Relaxed point defects in Cd2CuGaTe4 (I-4)

Each is one defect in a periodic cell, named by the atoms that it adds and removes. Nearby atoms may have rearranged, and its site needn't be the most stable one. Unless it was free, the lattice is the bulk crystal's, which may come from another functional.

One Cu vacancy (Cd16Cu7Ga8Te32), relaxed in r2SCAN+rVV10:
63
Lattice="-12.5703 0 0 0 -12.5703 0 18.8554 18.8554 12.3552" pbc="T T T"
Cu -9.441 -9.428 0.004
Cd 0 -6.285 0
Cu -3.129 -3.142 0.004
Cd -6.285 0 0
Cd 0 0 0.027
Te -8.053 -7.872 1.501
Te -1.746 -7.895 1.522
Te -4.517 -4.699 1.501
Te 1.746 -4.676 1.522
Te -8.036 -1.612 1.501
Te -1.77 -1.592 1.528
Te -4.534 1.612 1.501
Te 1.77 1.592 1.528
Ga -3.122 -6.277 3.094
Ga 3.122 -6.293 3.094
Cd -6.278 -3.155 3.099
Ga -3.136 0.05 3.109
Ga 3.136 -0.05 3.109
Cd -6.292 3.155 3.099
Cd 0.052 -3.067 3.152
Cd -0.052 3.067 3.152
Te -1.54 -4.879 4.677
Te 4.721 -4.909 4.678
Te -4.734 -1.384 4.671
Te 1.502 -1.255 4.742
Te -1.502 1.255 4.742
Te 4.734 1.384 4.671
Te -4.721 4.909 4.678
Te 1.54 4.879 4.677
Cd 3.091 -3.099 6.115
Cd -3.091 3.099 6.115
Cu 6.285 0 6.178
Cd 3.099 3.091 6.241
Cu 0 6.285 6.177
Cu 6.285 6.285 6.178
Cd 9.471 9.48 6.241
Te 1.255 1.502 7.613
Te 11.315 11.069 7.613
Te 7.691 1.54 7.679
Te 4.909 4.721 7.677
Te 11.186 4.734 7.685
Te 1.384 7.836 7.685
Te 7.662 7.849 7.677
Te 4.879 11.03 7.679
Ga 12.62 3.136 9.246
Ga 12.521 9.434 9.246
Cd 9.503 12.518 9.203
Cd 3.067 12.622 9.203
Ga 6.293 3.122 9.261
Cd 3.155 6.292 9.256
Cd 9.415 6.278 9.256
Ga 6.277 9.448 9.261
Te 7.895 10.824 10.833
Te 14.162 10.8 10.827
Te 4.676 14.316 10.833
Te 10.978 14.34 10.827
Te 7.872 4.517 10.855
Te 14.182 4.534 10.854
Te 10.959 8.036 10.854
Te 4.699 8.053 10.855
Cd 12.57 12.57 12.328
Cu 15.713 9.441 12.351
Cu 9.428 15.699 12.351
